Relaxed structures from a DFT study of randomly placed C atoms on Si sites in TiSi2 (Fddd); 2.9 per 100 lattice sites, or 4% of the Si sites

They can include metastable forms, forms that only their symmetry keeps from distorting, and reference structures, such as a clean host or a free molecule. Many lattices were held, and may come from another functional. Learned potentials proposed many of the starting structures, and made any amorphous part.

A periodic cell (6 C, 134 Si and 70 Ti atoms), relaxed in PBEsol with the lattice free:
210
Lattice="-4.7344 -12.1702 4.1863 4.7581 4.0981 12.7057 -11.8789 8.15 4.2441" pbc="T T T"
Si -1.154 -0.69 2.044
Si -1.163 -3.307 2.052
Si -3.583 1.052 2.095
Ti -3.498 -1.937 2.226
Ti 0.283 0.179 3.93
Si -4.654 2.757 4.129
Ti -4.724 -8.134 4.208
Si -2.366 -6.747 4.199
Si -4.744 -5.378 4.185
Ti -7.126 -4.043 4.192
Ti -2.372 -3.862 4.19
Si -4.784 -2.71 4.249
Si -7.121 -1.316 4.229
Ti -4.702 -0.02 4.214
Si -2.263 0.665 4.189
Si -7.114 1.354 4.206
Si -9.509 2.765 4.221
Ti -7.121 4.065 4.241
Si -9.511 5.424 4.227
Si -4.664 -10.864 4.353
C -2.804 -1.339 4.419
Ti -1.244 -1.952 6.176
Si -3.558 -8.851 6.336
Si -10.695 -7.385 6.336
Si -5.888 -7.396 6.291
Ti -8.298 -6.176 6.324
Ti -3.559 -6.069 6.313
Si -5.949 -4.752 6.317
Si -10.666 -4.732 6.335
Si -1.195 -4.714 6.291
Si -8.309 -3.358 6.339
Si -13.062 -0.659 6.335
Si -8.313 -0.675 6.342
Si -3.543 -0.727 6.312
Si -10.689 0.745 6.331
Si -5.922 0.719 6.316
Si -1.117 0.778 6.32
Ti -3.519 1.989 6.288
Ti -13.07 2.088 6.316
Ti -8.303 2.062 6.329
Si -10.69 3.438 6.322
Si -5.899 3.36 6.332
Si -1.226 3.369 6.327
Si -8.302 4.794 6.347
Si -3.545 4.764 6.327
Ti -10.667 6.252 6.292
Ti -5.954 -10.146 6.354
Si -3.6 -3.378 6.35
Ti -10.694 -1.999 6.353
Ti -5.947 -2.019 6.358
Ti 1.192 2.06 6.361
Ti -5.923 6.105 6.369
C -8.332 -9.024 6.51
Ti -7.163 -8.14 8.308
Si -4.785 -9.377 8.447
Ti -2.374 -8.135 8.445
Si -4.748 -6.774 8.423
Si -11.854 -5.37 8.444
Si -7.135 -5.382 8.426
Si -2.372 -5.365 8.428
Ti -4.763 -4.043 8.449
Ti 0.012 -4.017 8.416
Si -2.346 -2.722 8.395
Si 0.003 -1.303 8.362
Si -4.721 1.346 8.439
Si -11.88 2.808 8.435
Si -7.109 2.764 8.446
Si -11.824 5.512 8.397
Si -9.47 6.803 8.411
Si -9.509 -6.762 8.451
Ti -9.507 -4.025 8.466
Si -11.877 -2.678 8.5
Si -7.139 -2.707 8.472
Si -14.228 -1.253 8.47
Si -9.494 -1.289 8.463
Si -4.753 -1.318 8.46
Ti -7.113 0.036 8.452
Ti -11.875 0.064 8.456
Si 0.05 1.328 8.453
Si -9.499 1.379 8.453
Si -2.352 2.713 8.464
Si 2.301 2.865 8.471
Ti -9.499 4.101 8.453
Ti -4.729 4.072 8.464
Ti -0.005 4.089 8.457
Si -7.112 5.411 8.479
Si -2.371 5.401 8.459
Ti -14.289 -3.982 8.574
Ti -2.273 -0.037 8.589
C -15.584 -3.457 10.299
C -8.363 8.747 10.371
Si -3.551 -7.363 10.543
Ti -5.918 -6.048 10.542
Ti -1.177 -6.039 10.548
Si -3.544 -4.71 10.549
Si -1.17 -3.284 10.525
Ti -3.506 -1.953 10.53
Ti 1.171 -1.968 10.526
Si 1.311 0.722 10.457
Si -10.685 4.847 10.545
Si -10.709 7.517 10.492
Si -12.961 -4.745 10.577
Si -8.287 -4.722 10.566
Si -10.675 -3.325 10.619
Si -5.932 -3.323 10.571
Ti -13.138 -2.066 10.628
Ti -8.33 -1.995 10.602
Si -10.696 -0.668 10.578
Si -5.939 -0.662 10.575
Si -8.315 0.743 10.571
Si -3.572 0.74 10.6
Si -13.077 0.752 10.575
Ti -1.157 1.942 10.59
Ti -10.699 2.085 10.567
Ti -5.928 2.057 10.571
Si -8.303 3.43 10.566
Si -3.543 3.377 10.58
Si 1.176 3.395 10.6
Si -5.919 4.779 10.587
Si -1.188 4.771 10.573
Ti -3.537 6.11 10.589
Ti -8.283 6.258 10.556
Si -5.84 7.354 10.603
C -1.438 -0.524 10.785
Ti -9.136 8.423 12.381
Ti -0.041 0.016 12.513
Si -2.296 -1.253 12.555
Si -2.346 -6.743 12.674
Si -9.457 -5.357 12.655
Si 0.013 -5.366 12.684
Si -4.727 -5.344 12.675
Ti -7.113 -4.011 12.697
Ti -2.352 -3.999 12.658
Si -4.722 -2.674 12.665
Si 0.016 -2.707 12.653
Si -11.838 -1.267 12.719
Si -7.127 -1.29 12.691
Ti -4.757 0.049 12.696
Ti -9.507 0.063 12.696
Si -11.871 1.371 12.691
Si -7.132 1.389 12.696
Si -2.407 1.405 12.719
Si 2.372 1.396 12.655
Si 0.018 2.748 12.717
Si -9.499 2.805 12.683
Si -4.753 2.775 12.7
Ti -7.124 4.103 12.696
Ti -2.373 4.099 12.702
Ti 2.359 4.127 12.711
Si -4.739 5.432 12.704
Si -0.032 5.362 12.68
Si -9.476 5.491 12.655
Si -7.07 6.812 12.689
Si -2.369 6.825 12.71
Ti -4.779 8.205 12.724
Ti -11.873 -4.014 12.785
Si -9.537 -2.668 12.784
Si -14.013 -2.704 12.938
C -6.893 9.611 13.014
Si -8.312 7.48 14.741
Si -5.996 8.932 14.728
Ti -8.247 10.201 14.701
Si -1.145 -7.37 14.812
Ti -3.531 -6.043 14.796
Si -5.892 -4.71 14.82
Si -1.175 -4.721 14.801
Si -8.288 -3.333 14.825
Si -3.55 -3.312 14.803
Si 1.198 -3.283 14.782
Ti -5.93 -1.98 14.797
Ti -1.174 -1.958 14.758
Si -3.541 -0.655 14.778
Si -13.082 -0.613 14.808
Si -8.295 -0.637 14.809
Si 1.201 -0.607 14.764
Si -10.705 0.737 14.837
Si -5.938 0.751 14.816
Si -1.149 0.768 14.767
Ti -8.325 2.085 14.816
Ti -3.55 2.084 14.826
Si -10.693 3.415 14.794
Si -5.932 3.421 14.814
Si -1.162 3.436 14.821
Si -8.315 4.839 14.794
Si -3.556 4.814 14.818
Ti -5.935 6.175 14.805
Ti -1.157 6.19 14.801
Si -3.563 7.486 14.819
Ti -10.984 -2.211 15.088
Si -2.349 -5.314 16.945
Si -7.09 -2.673 16.925
Si -2.341 -2.695 16.889
Si -9.473 -1.268 16.936
Si -4.711 -1.291 16.916
Ti -11.867 -0.054 16.948
Ti -7.127 0.052 16.935
Si -4.75 1.376 16.936
Si -7.12 2.791 16.928
Ti -9.495 4.138 16.909
Ti -4.742 4.12 16.929
Si -7.12 5.456 16.917
Si -9.499 6.886 16.887
Ti -7.127 8.195 16.888
Si -7.175 10.894 16.871
Ti -4.67 -4.067 17.023
Si -9.503 1.385 16.953
Ti -8.283 -1.962 19.031
Si -10.604 -0.583 19.087
Si -8.297 0.778 19.085
Ti -10.68 2.115 19.076

A periodic cell (6 C, 134 Si and 70 Ti atoms), relaxed in PBEsol with the lattice free:
210
Lattice="-11.8714 -4.055 0.0037 2.3954 -12.2345 8.5018 -2.3756 8.1026 12.6695" pbc="T T T"
Ti -10.655 -6.134 2.082
Si -8.301 -4.789 2.082
Si -10.674 -3.373 2.116
Si -5.919 -3.353 2.063
Si -1.179 -3.388 2.08
Ti -8.305 -2.037 2.089
Ti -3.545 -2.038 2.105
Si -5.938 -0.7 2.072
Si -1.171 -0.708 2.114
Ti -9.512 -8.128 4.181
Si -7.107 -6.806 4.196
Si -2.401 -6.824 4.247
Si -9.504 -5.378 4.213
Si -4.749 -5.428 4.21
Si -0.012 -5.409 4.222
Ti -7.118 -4.064 4.2
Ti -2.375 -4.073 4.212
Ti -11.871 -4.049 4.242
Si -9.508 -2.718 4.242
Si -4.748 -2.74 4.205
Si -0.003 -2.736 4.204
Si -7.123 -1.32 4.205
Si -2.37 -1.322 4.227
Ti -4.75 0 4.213
Si -2.397 1.356 4.246
Si -11.853 -1.325 4.268
Si -8.338 -11.493 6.345
Si -10.689 -7.411 6.337
Si -5.941 -7.428 6.339
Ti -8.304 -6.104 6.324
Si -5.929 -4.768 6.329
Si -1.188 -4.78 6.346
Si -3.552 -3.362 6.34
Si -8.286 -3.346 6.322
Ti -5.921 -2.013 6.324
Ti -1.174 -2.032 6.347
Si -8.299 -0.713 6.33
Si -3.549 -0.663 6.342
Si -5.931 0.718 6.347
Si -10.701 0.767 6.294
Ti -10.694 -10.172 6.35
Ti -6.016 -10.134 6.369
Si -3.58 -8.863 6.374
Si 1.199 -8.865 6.376
Si -8.368 -8.825 6.371
Si -1.194 -7.441 6.38
Ti -3.576 -6.118 6.351
Si -10.662 -4.74 6.36
Si -1.18 0.71 6.366
Ti -3.553 2.146 6.373
Si -1.157 3.343 6.375
Ti -10.617 -1.968 6.489
Ti -4.68 4.077 8.318
Ti -4.654 -12.203 8.354
Si -2.402 -10.94 8.383
Si -7.058 -2.771 8.419
Ti -11.836 -0.031 8.417
Si -9.487 1.045 8.388
Si -9.465 -14.95 8.502
Si -2.316 -13.614 8.515
Si -7.098 -13.548 8.492
Ti -9.491 -12.215 8.502
Ti 0.043 -12.229 8.508
Si -7.124 -10.888 8.477
Si -9.511 -9.475 8.491
Si -4.758 -9.481 8.469
Si 0.008 -9.5 8.489
Ti -2.367 -8.187 8.485
Ti -7.122 -8.148 8.47
Si -9.489 -6.78 8.458
Si -4.739 -6.83 8.477
Si 0.008 -6.828 8.49
Si -11.862 -5.385 8.476
Si -7.113 -5.409 8.451
Si -2.37 -5.424 8.476
Ti -4.734 -4.079 8.461
Ti 0.004 -4.074 8.472
Ti -9.491 -3.938 8.466
Si -11.907 -2.735 8.532
Si -2.366 -2.746 8.468
Si -4.728 -1.326 8.459
Ti -7.143 -0.051 8.454
Ti -2.364 -0.016 8.476
Si -4.749 1.342 8.463
Si -2.305 2.683 8.545
C -9.572 -1.244 8.584
Si -7.208 2.761 8.556
Si -10.526 -0.721 10.348
Ti -8.333 -1.993 10.408
C -8.264 3.014 10.417
Si -13.05 0.747 10.498
Ti -10.607 2.054 10.497
Si -3.565 3.359 10.541
Si -5.907 4.747 10.49
Ti -3.537 6.066 10.516
Si -8.295 -12.927 10.613
Si -5.9 -11.536 10.559
Si -1.164 -11.518 10.601
Ti -8.301 -10.189 10.599
Ti -3.531 -10.191 10.572
Ti 1.211 -10.207 10.622
Si -5.922 -8.858 10.593
Si -1.161 -8.863 10.633
Si -10.681 -8.845 10.594
Si 1.167 -7.477 10.639
Si -8.308 -7.434 10.585
Si -3.539 -7.442 10.607
Ti -10.677 -6.107 10.585
Ti -5.932 -6.11 10.586
Ti -1.182 -6.116 10.6
Si -8.307 -4.756 10.559
Si -3.555 -4.782 10.597
Si -10.678 -3.376 10.608
Si -5.921 -3.367 10.585
Si -1.184 -3.373 10.594
Ti -3.555 -2.039 10.595
Si -5.948 -0.711 10.576
Si -1.166 -0.688 10.607
Si -3.557 0.694 10.585
Si -8.281 0.929 10.557
Ti -5.969 2.048 10.586
Ti -1.078 2.111 10.775
Ti -7.168 3.968 12.527
Si -9.429 -2.691 12.634
Ti -9.502 -0.06 12.591
Si -11.839 1.281 12.602
Si -9.478 2.757 12.604
Ti -2.322 3.998 12.63
Si -9.479 5.38 12.627
Si -4.742 5.362 12.638
Ti -7.097 -12.222 12.71
Si -9.498 -10.878 12.705
Si -4.725 -10.888 12.708
Si -7.106 -9.487 12.718
Si -2.38 -9.479 12.727
Ti -4.747 -8.15 12.715
Ti -9.477 -8.144 12.709
Si -7.117 -6.823 12.708
Si -2.353 -6.836 12.733
Si -9.489 -5.397 12.691
Si -4.74 -5.422 12.719
Si 0.007 -5.386 12.707
Ti -7.109 -4.085 12.695
Ti -2.374 -4.089 12.729
Ti -11.878 -3.952 12.722
Si -4.764 -2.739 12.74
Si 0.012 -2.73 12.708
Si -2.37 -1.357 12.713
Si -7.148 -1.33 12.664
Ti -4.749 -0.027 12.687
Si -7.123 1.193 12.711
Si -2.416 1.296 12.732
Si -4.756 2.702 12.677
Ti -11.862 4.056 12.651
Si -2.359 6.761 12.652
Ti -0.053 -8.108 12.889
C -12.203 -1.513 12.944
Ti -10.829 -2.043 14.613
Si -8.368 -3.382 14.712
Si -13.037 -0.757 14.681
Si -10.615 0.644 14.727
Ti -8.322 2.027 14.748
Si -5.963 3.332 14.744
Ti -10.7 -10.225 14.806
Si -3.594 -8.891 14.825
Si -8.273 -8.842 14.845
Si -10.67 -7.456 14.816
Si -5.943 -7.457 14.847
Ti -3.534 -6.164 14.83
Ti -8.3 -6.083 14.821
Si -10.692 -4.767 14.797
Si -5.924 -4.792 14.839
Si -1.179 -4.848 14.813
Ti -1.194 -2.083 14.826
Si -3.594 -0.757 14.809
Si -6.013 0.617 14.807
Si -1.265 0.62 14.841
Ti -3.61 1.978 14.81
Ti -5.916 -10.203 14.851
Si -3.567 -3.414 14.857
Ti -6.042 -2.078 14.915
C -0.948 -7.61 15.026
C -8.075 -2.146 16.216
Si -0.052 -6.884 16.8
Si -9.463 -9.523 16.913
Si -4.73 -6.852 16.934
Si -9.473 -6.831 16.927
Si -7.103 -5.457 16.92
Si -11.85 -5.423 16.925
Si -2.345 -5.438 16.931
Ti 0.024 -4.125 16.917
Ti -9.454 -4.005 16.89
Si -11.88 -2.756 16.883
Si -4.707 -1.345 16.93
Si -9.615 -1.22 16.898
Ti -7.174 -0.178 16.897
Ti -2.387 -0.058 16.941
Ti -7.05 -8.24 17.047
Ti -4.718 -4.125 17.044
Si -2.344 -2.793 16.952
Si -6.734 -2.913 17.504
Si -10.653 -8.89 19.036
Ti -10.657 -6.13 19.043
Ti -5.897 -6.035 19.044
Si -8.341 -4.786 19.02
Ti -3.586 -2.131 19.034
Si -8.293 -7.45 19.056
Si -3.492 -4.851 19.096
Si -1.147 -3.43 19.056
C -5.557 -3.608 19.166

A periodic cell (6 C, 134 Si and 70 Ti atoms), relaxed in PBEsol with the lattice free:
210
Lattice="-11.8818 0.0029 -4.2273 -2.3828 -12.2164 8.4813 -2.3735 8.1058 12.6681" pbc="T T T"
Si -10.735 0.729 -2.176
Ti -10.68 -2.013 -2.106
Si -8.313 -0.679 -2.081
Si -11.861 -2.741 0.012
Si -7.079 -2.663 -0.031
Si -9.495 -1.357 0.033
Si -4.738 -1.299 0.01
Ti -11.873 -0.017 0.008
Ti -7.117 0.103 0.01
Ti -2.419 0.17 0.027
Si -9.566 1.276 -0.013
Si -11.862 -5.393 0.058
Ti -9.417 -4.074 0.143
C -7.91 -4.567 1.945
Ti -5.941 2.052 1.964
Si -13.127 -4.775 2.101
Si -5.906 -3.334 2.062
Ti -8.309 -2.165 2.114
Ti -13.067 -2.05 2.115
Ti -3.565 -2.009 2.122
Si -10.689 -0.731 2.126
Si -5.944 -0.686 2.147
Si -1.157 -0.65 2.077
Si -13.057 0.684 2.123
Si -8.347 0.659 2.133
Ti -10.692 2.015 2.098
Si -13.054 3.346 2.091
Si -10.729 -3.431 2.161
Si -13.013 -7.439 2.281
Ti -10.807 -6.169 2.284
Si -3.56 0.597 2.287
C -11.984 -6.695 4.118
Ti -7.177 -4.131 4.064
Ti -9.528 -8.122 4.241
Si -9.446 -5.408 4.215
Si -4.747 -5.402 4.226
Ti -11.893 -4.222 4.234
Ti -2.384 -4.052 4.228
Si -9.525 -2.781 4.236
Si -4.779 -2.729 4.24
Si -11.877 -1.39 4.242
Si -7.165 -1.351 4.221
Si -2.363 -1.318 4.233
Ti -9.51 -0.017 4.234
Si -11.865 1.306 4.227
Si -7.126 1.301 4.177
Si -2.321 1.38 4.199
Si -9.474 2.725 4.202
Si -4.76 2.734 4.194
Ti -11.867 4.047 4.21
Si -11.885 -9.54 4.325
Si -7.117 -6.856 4.252
Ti -4.84 0.044 4.419
Ti -13.003 -6.182 6.185
Si -8.381 -11.544 6.254
Si -13.069 -8.915 6.343
Si -10.735 -7.408 6.282
Si -10.646 -4.822 6.335
Si -5.97 -4.765 6.301
Si -13.039 -3.424 6.34
Si -8.29 -3.397 6.314
Si -3.582 -3.378 6.35
Si -8.347 -0.746 6.327
Ti -13.057 2.008 6.342
Ti -8.274 1.97 6.329
Ti -3.595 1.973 6.311
Si -10.672 3.335 6.331
Si -5.943 3.301 6.307
Si -8.299 4.739 6.319
Si -13.057 4.763 6.33
Ti -5.874 -10.123 6.408
Si -8.343 -8.859 6.403
Si -3.572 -8.783 6.377
Si -5.948 -7.458 6.406
Ti -8.316 -6.143 6.352
Ti -3.592 -6.129 6.359
Ti -10.675 -2.067 6.355
Ti -5.93 -1.927 6.355
Si -13.055 -0.735 6.363
Si -3.519 -0.737 6.386
Si -10.69 0.683 6.351
Ti -10.604 -10.123 6.536
C -5.729 0.567 6.57
C -3.432 -10.155 7.77
Si -7.275 -10.97 8.272
Ti -7.05 0.008 8.326
Si -4.808 1.273 8.335
Si -14.293 -9.509 8.416
Ti -11.864 -8.213 8.422
Si -9.519 -6.921 8.425
Si -14.232 -6.831 8.412
Si -11.881 -5.439 8.419
Si -2.414 -5.442 8.432
Ti -4.758 -4.133 8.45
Si -7.108 -2.759 8.436
Si -7.126 2.739 8.448
Si -2.376 2.706 8.431
Ti -4.74 4.028 8.424
Si -7.1 5.368 8.432
Si -2.364 5.378 8.438
Si -9.486 6.78 8.447
Si -14.232 6.888 8.449
Ti -7.167 -8.256 8.502
Ti -2.35 -8.219 8.482
Si -4.758 -6.897 8.467
Si -7.132 -5.448 8.451
Ti -14.249 -4.09 8.457
Ti -9.493 -4.107 8.451
Si -11.875 -2.772 8.468
Si -2.363 -2.782 8.464
Si -9.492 -1.366 8.464
Si -4.702 -1.398 8.493
Si -14.245 -1.349 8.479
Ti -11.864 -0.022 8.473
Ti -2.354 -0.026 8.474
Si -14.246 1.312 8.465
Si -9.491 1.319 8.459
Si -11.866 2.719 8.477
Ti -14.234 4.078 8.464
Ti -9.49 4.052 8.459
Si -11.867 5.374 8.452
C -9.533 -9.569 8.577
C -5.999 -10.194 9.437
Ti -3.639 -10.18 10.318
Si -10.595 -8.922 10.426
Si -13.054 -7.475 10.544
Si -3.553 -7.487 10.542
Ti -10.683 -6.156 10.548
Si -8.289 0.678 10.549
Ti -5.917 2.012 10.547
Si -5.899 4.766 10.549
Ti -8.278 6.087 10.545
Si -5.951 -8.727 10.645
Si -8.32 -7.422 10.568
Ti -5.927 -6.123 10.563
Si -13.052 -4.815 10.566
Si -8.311 -4.802 10.569
Si -3.547 -4.812 10.569
Si -10.68 -3.398 10.571
Si -5.923 -3.384 10.568
Ti -13.058 -2.063 10.594
Ti -8.298 -2.07 10.569
Ti -3.54 -2.069 10.588
Si -10.671 -0.724 10.588
Si -5.936 -0.725 10.551
Si -13.058 0.687 10.599
Si -3.561 0.688 10.559
Ti -10.673 2.014 10.615
Si -8.306 3.334 10.582
Si -3.544 3.35 10.561
Si -13.042 3.357 10.616
Si -10.684 4.749 10.591
Ti -3.541 6.112 10.573
Si -5.908 7.459 10.563
Ti -9.504 -8.182 12.664
Ti -4.736 -8.151 12.692
Si -11.871 -6.846 12.674
Si -7.128 -6.833 12.69
Si -14.251 -5.422 12.687
Si -9.509 -5.432 12.683
Si -4.742 -5.421 12.685
Ti -11.877 -4.086 12.691
Ti -7.121 -4.092 12.683
Si -9.493 -2.753 12.693
Si -4.746 -2.76 12.697
Si -14.267 -2.746 12.723
Si -11.873 -1.331 12.707
Si -7.118 -1.34 12.689
Ti -14.257 -0.012 12.731
Ti -9.498 0.014 12.705
Ti -4.744 -0.014 12.684
Si -7.117 1.332 12.694
Si -4.727 2.726 12.678
Ti -7.09 4.073 12.655
Si -4.727 5.427 12.682
Si -11.9 1.322 12.752
Si -9.55 2.753 12.797
Si -5.939 -7.468 14.803
Ti -13.057 -6.137 14.809
Ti -8.308 -6.13 14.803
Ti -3.548 -6.144 14.786
Si -15.429 -4.77 14.835
Si -10.682 -4.8 14.802
Si -5.926 -4.8 14.807
Si -13.067 -3.402 14.809
Si -8.296 -3.382 14.804
Si -3.548 -3.394 14.815
Ti -10.68 -2.056 14.818
Ti -5.93 -2.052 14.82
Si -13.076 -0.775 14.83
Si -8.312 -0.722 14.812
Si -3.556 -0.722 14.821
Si -10.711 0.723 14.825
Si -5.923 0.69 14.816
Ti -3.549 2.016 14.818
Ti -8.351 2.054 14.811
Si -5.929 3.348 14.78
Si -3.552 4.762 14.799
Ti -15.477 -2.073 14.893
Si -7.112 -5.433 16.922
Ti -14.205 -4.131 16.935
Ti -9.485 -4.102 16.906
Ti -4.743 -4.089 16.935
Si -11.917 -2.739 16.914
Ti -7.12 -0.037 16.931
Si -4.726 1.292 16.944
Si -7.105 -2.765 16.953
Si -9.492 -1.371 16.954
Si -4.747 -1.363 16.969
Si -5.881 -3.428 19.077
